Relaxed structures: F-43m BAs(110) on F-43m GaAs(100)

6 cells of BAs(110) on 6 of GaAs(100), with [1-1-2] along [001]; the film is strained by +2.4% and −3.5% in the plane and +0.6% along its normal. The learned potential PET-MAD placed the film on the substrate, for up to three pairs of terminations. DFT then relaxed up to 6 Å on each side of the interface, with the rest of the substrate held and the rest of the film rigid, and the same atoms of each slab alone.

The interface (132 As, 84 B and 48 Ga atoms), relaxed in r2SCAN+rVV10:
264
Lattice="3.9949 3.9949 0 -11.9848 11.9848 0 0 0 60.48" pbc="T T F"
As 0.002 5.972 7.173
As -3.993 9.967 7.173
As -7.987 13.962 7.173
Ga -1.498 5.989 8.958
Ga 1.494 5.989 8.965
Ga -5.493 9.984 8.958
Ga -2.501 9.984 8.965
Ga -9.488 13.979 8.958
Ga -6.496 13.979 8.965
As -1.998 3.994 10.285
As 1.998 3.991 10.286
As -5.993 7.989 10.285
As -1.997 7.986 10.286
As -9.988 11.984 10.285
As -5.991 11.981 10.286
Ga 0 0.022 11.718
Ga -3.995 4.017 11.718
Ga -0.001 3.974 11.717
Ga -7.99 8.011 11.718
Ga -3.996 7.969 11.717
Ga -7.991 11.964 11.717
As 0 1.998 13.133
As -3.995 5.992 13.133
As 0 5.992 13.133
As -7.99 9.987 13.133
As -3.995 9.987 13.133
As -7.99 13.982 13.133
Ga -1.997 1.998 14.545
Ga 1.997 1.997 14.545
Ga -5.992 5.992 14.545
Ga -1.997 5.992 14.545
Ga -9.987 9.987 14.545
Ga -5.992 9.987 14.545
As -1.997 3.995 15.958
As 1.997 3.995 15.958
As -5.992 7.99 15.958
As -1.997 7.99 15.958
As -9.987 11.985 15.958
As -5.992 11.985 15.958
Ga 0 0 17.37
Ga -3.995 3.995 17.37
Ga 0 3.995 17.37
Ga -7.99 7.99 17.37
Ga -3.995 7.99 17.37
Ga -7.99 11.985 17.37
As 0 1.998 18.782
As -3.995 5.992 18.782
As 0 5.992 18.782
As -7.99 9.987 18.782
As -3.995 9.987 18.782
As -7.99 13.982 18.782
Ga -1.997 1.998 20.195
Ga 1.998 1.998 20.195
Ga -5.992 5.992 20.195
Ga -1.997 5.992 20.195
Ga -9.987 9.987 20.195
Ga -5.992 9.987 20.195
As -1.997 3.995 21.607
As 1.997 3.995 21.607
As -5.992 7.99 21.607
As -1.997 7.99 21.607
As -9.987 11.985 21.607
As -5.992 11.985 21.607
Ga 0 0 23.02
Ga -3.995 3.995 23.02
Ga 0 3.995 23.02
Ga -7.99 7.99 23.02
Ga -3.995 7.99 23.02
Ga -7.99 11.985 23.02
As -0.101 1.97 24.39
As -3.997 6.019 24.446
As -0.057 5.995 24.418
As -7.9 10.01 24.426
As -7.984 13.969 24.434
As -4.029 10.023 24.466
Ga -10.083 13.764 25.73
Ga 1.901 5.9 25.834
Ga -6.006 6.232 25.839
Ga -9.894 10.076 25.804
Ga -2.005 6.016 25.884
Ga -5.982 10.052 26.024
As 1.751 3.794 27.064
As -2.032 8.181 27.119
As -2.068 3.945 27.318
As -9.979 11.955 27.344
As -5.732 12.162 27.267
As -5.878 8.07 27.519
Ga -8.191 15.261 28.236
Ga -4.188 4.394 28.635
Ga -0.083 3.459 28.653
Ga -3.732 8.05 28.865
Ga -7.439 12.994 28.855
Ga -7.911 8.248 28.989
As -2.326 5.927 29.448
As -0.709 1.282 29.631
As -7.846 10.723 29.556
As 0.084 7.353 30.914
B -4.21 8.428 30.927
As 0.61 4.064 31.003
B 1.639 5.812 31.015
As -4.996 6.514 31.008
As -5.634 10.052 31.005
B -4.666 11.843 30.977
B -3.259 5.306 31.146
B -9.226 11.049 31.075
As -10.7 12.73 31.06
As -6.179 13.274 31.067
B 1.932 2.586 31.374
B -1.236 7.225 32.645
As -2.875 8.644 32.61
B -0.598 3.907 32.745
B -6.04 6.504 32.75
As -7.491 7.987 32.7
B 0.119 0.592 32.818
As -1.382 2.037 32.787
As -2.072 5.388 32.764
B -6.666 9.857 32.771
As -8.155 11.325 32.808
B -7.291 13.158 32.777
As -8.685 14.703 32.797
As 0.565 4.046 34.439
B -3.267 5.234 34.447
B 1.384 5.904 34.442
As -4.819 6.659 34.42
As -0.114 7.386 34.403
B -3.965 8.501 34.4
As -5.454 9.993 34.432
B -4.627 11.855 34.428
B 2.05 2.575 34.471
B -9.293 11.189 34.482
As -10.731 12.692 34.486
As -6.117 13.325 34.459
B 0.048 0.552 36.138
As -1.449 2.026 36.137
B -0.618 3.881 36.138
As -2.115 5.355 36.137
B -5.944 6.545 36.138
B -1.284 7.21 36.138
As -7.441 8.019 36.137
As -2.78 8.684 36.137
B -6.61 9.874 36.138
As -8.107 11.348 36.137
B -7.276 13.203 36.138
As -8.773 14.677 36.137
B 2.046 2.55 37.838
As 0.549 4.024 37.838
B -3.281 5.213 37.838
B 1.38 5.879 37.838
As -4.778 6.687 37.838
As -0.117 7.353 37.838
B -3.947 8.542 37.838
As -5.444 10.016 37.838
B -9.273 11.206 37.838
B -4.613 11.871 37.838
As -10.77 12.68 37.838
As -6.11 13.345 37.838
B 0.048 0.552 39.538
As -1.449 2.026 39.538
B -0.618 3.881 39.538
As -2.115 5.355 39.538
B -5.944 6.545 39.538
B -1.284 7.21 39.538
As -7.441 8.019 39.538
As -2.78 8.684 39.538
B -6.61 9.874 39.538
As -8.107 11.348 39.538
B -7.276 13.203 39.538
As -8.773 14.677 39.538
B 2.046 2.55 41.239
As 0.549 4.024 41.238
B -3.281 5.213 41.239
B 1.38 5.879 41.239
As -4.778 6.687 41.238
As -0.117 7.353 41.238
B -3.947 8.542 41.239
As -5.444 10.016 41.238
B -9.273 11.206 41.239
B -4.613 11.871 41.239
As -10.77 12.68 41.238
As -6.11 13.345 41.238
B 0.048 0.552 42.939
As -1.449 2.026 42.938
B -0.618 3.881 42.939
As -2.115 5.355 42.938
B -5.944 6.545 42.939
B -1.284 7.21 42.939
As -7.441 8.019 42.938
As -2.78 8.684 42.938
B -6.61 9.874 42.939
As -8.107 11.348 42.938
B -7.276 13.203 42.939
As -8.773 14.677 42.938
B 2.046 2.55 44.639
As 0.549 4.024 44.638
B -3.281 5.213 44.639
B 1.38 5.879 44.639
As -4.778 6.687 44.638
As -0.117 7.353 44.638
B -3.947 8.542 44.639
As -5.444 10.016 44.638
B -9.273 11.206 44.639
B -4.613 11.871 44.639
As -10.77 12.68 44.638
As -6.11 13.345 44.638
B 0.048 0.552 46.339
As -1.449 2.026 46.338
B -0.618 3.881 46.339
As -2.115 5.355 46.338
B -5.944 6.545 46.339
B -1.284 7.21 46.339
As -7.441 8.019 46.338
As -2.78 8.684 46.338
B -6.61 9.874 46.339
As -8.107 11.348 46.338
B -7.276 13.203 46.339
As -8.773 14.677 46.338
B 2.046 2.55 48.039
As 0.549 4.024 48.038
B -3.281 5.213 48.039
B 1.38 5.879 48.039
As -4.778 6.687 48.038
As -0.117 7.353 48.038
B -3.947 8.542 48.039
As -5.444 10.016 48.038
B -9.273 11.206 48.039
B -4.613 11.871 48.039
As -10.77 12.68 48.038
As -6.11 13.345 48.038
B 0.043 0.552 49.721
As -1.455 2.026 49.739
B -0.623 3.881 49.721
As -2.121 5.355 49.739
B -5.949 6.545 49.721
B -1.288 7.211 49.721
As -7.447 8.018 49.739
As -2.786 8.684 49.739
B -6.615 9.874 49.721
As -8.113 11.347 49.739
B -7.281 13.203 49.721
As -8.779 14.677 49.739
As 0.564 4.017 51.434
As -4.763 6.681 51.434
As -0.102 7.346 51.434
As -5.428 10.01 51.434
As -10.755 12.673 51.434
As -6.094 13.339 51.434
B 2.041 2.55 51.453
B -3.286 5.213 51.453
B 1.375 5.879 51.453
B -3.952 8.542 51.453
B -9.278 11.206 51.453
B -4.617 11.871 51.453
B -0.225 0.462 52.772
B -0.891 3.791 52.772
B -6.218 6.454 52.772
B -1.557 7.12 52.772
B -6.883 9.783 52.772
B -7.549 13.112 52.772
As -1.531 1.954 53.305
As -2.197 5.283 53.305
As -7.524 7.946 53.305
As -2.863 8.612 53.305
As -8.189 11.275 53.305
As -8.855 14.604 53.305

The strained slab of F-43m BAs(110) alone (84 As and 84 B atoms), relaxed in r2SCAN+rVV10:
168
Lattice="3.9949 3.9949 0 -11.9848 11.9848 0 0 0 35.84" pbc="T T F"
As 0.395 3.999 6.686
As -4.932 6.662 6.686
As -0.271 7.328 6.685
As -5.597 9.991 6.686
As -10.924 12.654 6.685
As -6.264 13.32 6.685
B 1.705 2.502 7.236
B -3.621 5.166 7.235
B 1.038 5.832 7.238
B -4.288 8.494 7.237
B -9.614 11.158 7.236
B -4.954 11.824 7.236
B -0.011 0.611 8.558
As -1.492 2.074 8.576
B -0.677 3.939 8.559
As -2.158 5.403 8.576
B -6.004 6.603 8.558
B -1.343 7.268 8.558
As -7.485 8.066 8.576
As -2.824 8.733 8.576
B -6.67 9.931 8.558
As -8.15 11.396 8.576
B -7.336 13.261 8.558
As -8.816 14.725 8.576
B 1.983 2.604 10.288
As 0.488 4.079 10.262
B -3.344 5.267 10.288
B 1.317 5.934 10.288
As -4.838 6.742 10.262
As -0.178 7.408 10.262
B -4.01 8.596 10.288
As -5.504 10.071 10.262
B -9.336 11.26 10.288
B -4.676 11.926 10.288
As -10.831 12.734 10.262
As -6.17 13.4 10.262
B -0.007 0.609 11.97
As -1.504 2.083 11.969
B -0.672 3.938 11.97
As -2.169 5.412 11.969
B -5.999 6.602 11.97
B -1.338 7.267 11.97
As -7.496 8.076 11.969
As -2.835 8.741 11.969
B -6.665 9.931 11.97
As -8.162 11.405 11.969
B -7.331 13.26 11.97
As -8.828 14.734 11.969
B 1.991 2.607 13.67
As 0.494 4.081 13.669
B -3.336 5.27 13.67
B 1.325 5.936 13.67
As -4.833 6.744 13.669
As -0.172 7.41 13.669
B -4.002 8.599 13.67
As -5.498 10.073 13.669
B -9.328 11.262 13.67
B -4.667 11.928 13.67
As -10.825 12.736 13.669
As -6.164 13.402 13.669
B -0.007 0.609 15.37
As -1.504 2.083 15.369
B -0.672 3.938 15.37
As -2.169 5.412 15.369
B -5.999 6.602 15.37
B -1.338 7.267 15.37
As -7.496 8.076 15.369
As -2.835 8.741 15.369
B -6.665 9.931 15.37
As -8.162 11.405 15.369
B -7.331 13.26 15.37
As -8.828 14.734 15.369
B 1.991 2.607 17.07
As 0.494 4.081 17.07
B -3.336 5.27 17.07
B 1.325 5.936 17.07
As -4.833 6.744 17.07
As -0.172 7.41 17.07
B -4.002 8.599 17.07
As -5.498 10.073 17.07
B -9.328 11.262 17.07
B -4.667 11.928 17.07
As -10.825 12.736 17.07
As -6.164 13.402 17.07
B -0.007 0.609 18.77
As -1.504 2.083 18.77
B -0.672 3.938 18.77
As -2.169 5.412 18.77
B -5.999 6.602 18.77
B -1.338 7.267 18.77
As -7.496 8.076 18.77
As -2.835 8.741 18.77
B -6.665 9.931 18.77
As -8.162 11.405 18.77
B -7.331 13.26 18.77
As -8.828 14.734 18.77
B 1.991 2.607 20.471
As 0.494 4.081 20.47
B -3.336 5.27 20.471
B 1.325 5.936 20.471
As -4.833 6.744 20.47
As -0.172 7.41 20.47
B -4.002 8.599 20.471
As -5.498 10.073 20.47
B -9.328 11.262 20.471
B -4.667 11.928 20.471
As -10.825 12.736 20.47
As -6.164 13.402 20.47
B -0.007 0.609 22.171
As -1.504 2.083 22.17
B -0.672 3.938 22.171
As -2.169 5.412 22.17
B -5.999 6.602 22.171
B -1.338 7.267 22.171
As -7.496 8.076 22.17
As -2.835 8.741 22.17
B -6.665 9.931 22.171
As -8.162 11.405 22.17
B -7.331 13.26 22.171
As -8.828 14.734 22.17
B 1.991 2.607 23.871
As 0.494 4.081 23.87
B -3.336 5.27 23.871
B 1.325 5.936 23.871
As -4.833 6.744 23.87
As -0.172 7.41 23.87
B -4.002 8.599 23.871
As -5.498 10.073 23.87
B -9.328 11.262 23.871
B -4.667 11.928 23.871
As -10.825 12.736 23.87
As -6.164 13.402 23.87
B -0.012 0.609 25.553
As -1.509 2.083 25.57
B -0.677 3.938 25.553
As -2.175 5.412 25.57
B -6.004 6.602 25.553
B -1.343 7.268 25.553
As -7.502 8.075 25.57
As -2.841 8.741 25.57
B -6.67 9.931 25.553
As -8.168 11.404 25.57
B -7.336 13.26 25.553
As -8.834 14.733 25.57
B 1.986 2.607 27.284
As 0.509 4.074 27.265
B -3.34 5.27 27.284
B 1.32 5.936 27.284
As -4.817 6.737 27.265
As -0.157 7.403 27.265
B -4.006 8.599 27.284
As -5.483 10.066 27.265
B -9.333 11.262 27.284
B -4.672 11.928 27.284
As -10.81 12.73 27.265
As -6.149 13.396 27.265
B -0.28 0.518 28.603
B -0.946 3.848 28.603
B -6.272 6.511 28.603
B -1.612 7.177 28.603
B -6.938 9.84 28.603
B -7.604 13.169 28.603
As -1.586 2.01 29.137
As -2.252 5.34 29.137
As -7.578 8.003 29.137
As -2.917 8.669 29.137
As -8.244 11.332 29.137
As -8.91 14.661 29.137

The interface (132 As, 84 B and 48 Ga atoms), relaxed in r2SCAN+rVV10:
264
Lattice="3.9949 3.9949 0 -11.9848 11.9848 0 0 0 57.6" pbc="T T F"
Ga 0.001 -0.001 6.596
Ga -3.994 3.994 6.596
Ga -7.989 7.989 6.596
As -0.006 2.286 6.691
As -0.003 5.702 6.691
As -4.001 6.281 6.691
As -3.998 9.697 6.691
As -7.996 10.276 6.691
As -7.993 13.692 6.691
Ga 1.994 1.995 8.199
Ga -2.001 5.99 8.199
Ga 1.993 5.991 8.198
Ga -5.996 9.985 8.199
Ga -2.002 9.986 8.198
Ga -5.997 13.981 8.198
As -2 3.992 9.646
As 1.999 3.991 9.645
As -5.995 7.987 9.646
As -1.996 7.986 9.645
As -9.99 11.982 9.646
As -5.991 11.981 9.645
Ga 0 0 11.054
Ga -3.995 3.995 11.054
Ga 0 3.995 11.054
Ga -7.99 7.99 11.054
Ga -3.995 7.99 11.054
Ga -7.99 11.985 11.054
As 0 1.998 12.466
As -3.995 5.992 12.466
As 0 5.992 12.466
As -7.99 9.987 12.466
As -3.995 9.987 12.466
As -7.99 13.982 12.466
Ga -1.997 1.998 13.879
Ga 1.997 1.997 13.879
Ga -5.992 5.992 13.879
Ga -1.997 5.992 13.879
Ga -9.987 9.987 13.879
Ga -5.992 9.987 13.879
As -1.997 3.995 15.291
As 1.997 3.995 15.291
As -5.992 7.99 15.291
As -1.997 7.99 15.291
As -9.987 11.985 15.291
As -5.992 11.985 15.291
Ga 0 0 16.703
Ga -3.995 3.995 16.703
Ga 0 3.995 16.703
Ga -7.99 7.99 16.703
Ga -3.995 7.99 16.703
Ga -7.99 11.985 16.703
As 0 1.998 18.116
As -3.995 5.992 18.116
As 0 5.992 18.116
As -7.99 9.987 18.116
As -3.995 9.987 18.116
As -7.99 13.982 18.116
Ga -1.997 1.998 19.528
Ga 1.998 1.998 19.528
Ga -5.992 5.992 19.528
Ga -1.997 5.992 19.528
Ga -9.987 9.987 19.528
Ga -5.992 9.987 19.528
As -1.997 3.995 20.941
As 1.997 3.995 20.941
As -5.992 7.99 20.941
As -1.997 7.99 20.941
As -9.987 11.985 20.941
As -5.992 11.985 20.941
Ga -3.999 4.027 22.349
Ga 0.009 4.047 22.285
Ga -4.011 7.995 22.315
Ga -4.023 11.903 22.397
Ga -11.954 11.973 22.377
Ga -7.979 11.987 22.405
As 0.154 2.094 23.68
As -4.107 6.033 23.737
As -0.044 5.995 23.731
As -7.99 9.93 23.807
As -4.21 9.872 23.797
As -7.98 14 23.868
Ga -1.893 2.061 24.92
Ga -2.111 5.973 25.128
Ga -2.18 9.878 25.085
Ga 2.008 2.296 25.349
Ga -9.898 10.119 25.281
Ga -6.185 9.824 25.485
As -1.825 3.952 26.383
As 2.693 4.363 26.544
As -1.91 7.973 26.533
As -9.831 12.213 26.702
As -6.37 7.544 26.775
As -5.52 11.828 26.802
Ga 0.316 4.99 27.009
Ga -7.623 12.907 27.158
Ga -4.069 7.418 27.441
As -8.204 10.108 28.638
B 2.837 4.091 28.726
B -2.903 10.49 28.718
B -6.301 10.987 28.733
As 0.979 3.241 28.836
As -2.211 4.385 28.787
B -3.685 5.84 28.797
As -1.489 8.958 28.831
As -4.713 9.537 28.78
B -9.736 11.562 28.762
As -7.589 14.697 28.838
B -0.271 4.943 28.976
As -0.937 1.433 30.38
B -2.346 3.013 30.403
As -6.8 7.61 30.448
B -8.313 9.063 30.439
As -6.158 12.16 30.442
As -0.191 6.209 30.505
As -3.539 6.891 30.547
B -1.677 7.684 30.467
B -4.942 8.436 30.531
As -9.579 12.774 30.462
B -7.705 13.583 30.526
B 0.912 2.238 30.569
As -2.19 4.187 32.144
B 2.93 4.311 32.145
B -2.987 10.379 32.146
As 1.085 3.479 32.183
B -0.344 5.02 32.186
B -3.665 5.679 32.187
As -1.531 8.869 32.17
As -4.842 9.55 32.206
As -8.185 10.17 32.164
B -6.33 11.011 32.163
B -9.687 11.629 32.168
As -7.555 14.807 32.175
As -0.876 1.516 33.865
B 0.979 2.348 33.866
B -2.35 3.013 33.866
As -0.21 6.177 33.865
As -3.539 6.843 33.865
As -6.868 7.509 33.865
B -1.684 7.674 33.866
B -5.013 8.34 33.866
B -8.342 9.006 33.866
As -6.203 12.169 33.865
As -9.532 12.835 33.865
B -7.677 13.666 33.866
As 1.122 3.514 35.565
As -2.208 4.18 35.565
B 2.977 4.345 35.566
B -0.352 5.011 35.566
B -3.682 5.677 35.566
As -1.542 8.84 35.565
As -4.871 9.506 35.565
As -8.2 10.172 35.565
B -3.016 10.337 35.566
B -6.345 11.003 35.566
B -9.674 11.669 35.566
As -7.534 14.833 35.565
As -0.876 1.516 37.265
B 0.979 2.348 37.266
B -2.35 3.013 37.266
As -0.21 6.177 37.265
As -3.539 6.843 37.265
As -6.868 7.509 37.265
B -1.684 7.674 37.266
B -5.013 8.34 37.266
B -8.342 9.006 37.266
As -6.203 12.169 37.265
As -9.532 12.835 37.265
B -7.677 13.666 37.266
As 1.122 3.514 38.965
As -2.208 4.18 38.965
B 2.977 4.345 38.966
B -0.352 5.011 38.966
B -3.682 5.677 38.966
As -1.542 8.84 38.965
As -4.871 9.506 38.965
As -8.2 10.172 38.965
B -3.016 10.337 38.966
B -6.345 11.003 38.966
B -9.674 11.669 38.966
As -7.534 14.833 38.965
As -0.876 1.516 40.665
B 0.979 2.348 40.666
B -2.35 3.013 40.666
As -0.21 6.177 40.665
As -3.539 6.843 40.665
As -6.868 7.509 40.665
B -1.684 7.674 40.666
B -5.013 8.34 40.666
B -8.342 9.006 40.666
As -6.203 12.169 40.665
As -9.532 12.835 40.665
B -7.677 13.666 40.666
As 1.122 3.514 42.365
As -2.208 4.18 42.365
B 2.977 4.345 42.366
B -0.352 5.011 42.366
B -3.682 5.677 42.366
As -1.542 8.84 42.365
As -4.871 9.506 42.365
As -8.2 10.172 42.365
B -3.016 10.337 42.366
B -6.345 11.003 42.366
B -9.674 11.669 42.366
As -7.534 14.833 42.365
As -0.876 1.516 44.066
B 0.979 2.348 44.066
B -2.35 3.013 44.066
As -0.21 6.177 44.066
As -3.539 6.843 44.066
As -6.868 7.509 44.066
B -1.684 7.674 44.066
B -5.013 8.34 44.066
B -8.342 9.006 44.066
As -6.203 12.169 44.066
As -9.532 12.835 44.066
B -7.677 13.666 44.066
As 1.122 3.514 45.766
As -2.208 4.18 45.766
B 2.977 4.345 45.766
B -0.352 5.011 45.766
B -3.682 5.677 45.766
As -1.542 8.84 45.766
As -4.871 9.506 45.766
As -8.2 10.172 45.766
B -3.016 10.337 45.766
B -6.345 11.003 45.766
B -9.674 11.669 45.766
As -7.534 14.833 45.766
B 0.979 2.342 47.449
B -2.35 3.008 47.449
B -1.684 7.669 47.449
B -5.013 8.335 47.449
B -8.342 9.001 47.449
B -7.676 13.662 47.449
As -0.876 1.51 47.466
As -0.211 6.171 47.466
As -3.54 6.837 47.466
As -6.869 7.503 47.466
As -6.203 12.164 47.466
As -9.532 12.829 47.466
As 1.115 3.529 49.161
As -2.214 4.195 49.161
B 2.977 4.34 49.18
B -0.352 5.006 49.18
B -3.681 5.672 49.18
As -1.548 8.856 49.161
As -4.877 9.521 49.161
As -8.207 10.187 49.161
B -3.016 10.333 49.18
B -6.345 10.998 49.18
B -9.674 11.664 49.18
As -7.541 14.848 49.161
B 0.888 2.074 50.499
B -2.441 2.74 50.499
B -1.775 7.401 50.499
B -5.104 8.066 50.499
B -8.433 8.732 50.499
B -7.767 13.393 50.499
As -0.949 1.434 51.033
As -0.283 6.095 51.033
As -3.612 6.761 51.033
As -6.941 7.427 51.033
As -6.275 12.087 51.033
As -9.604 12.753 51.033
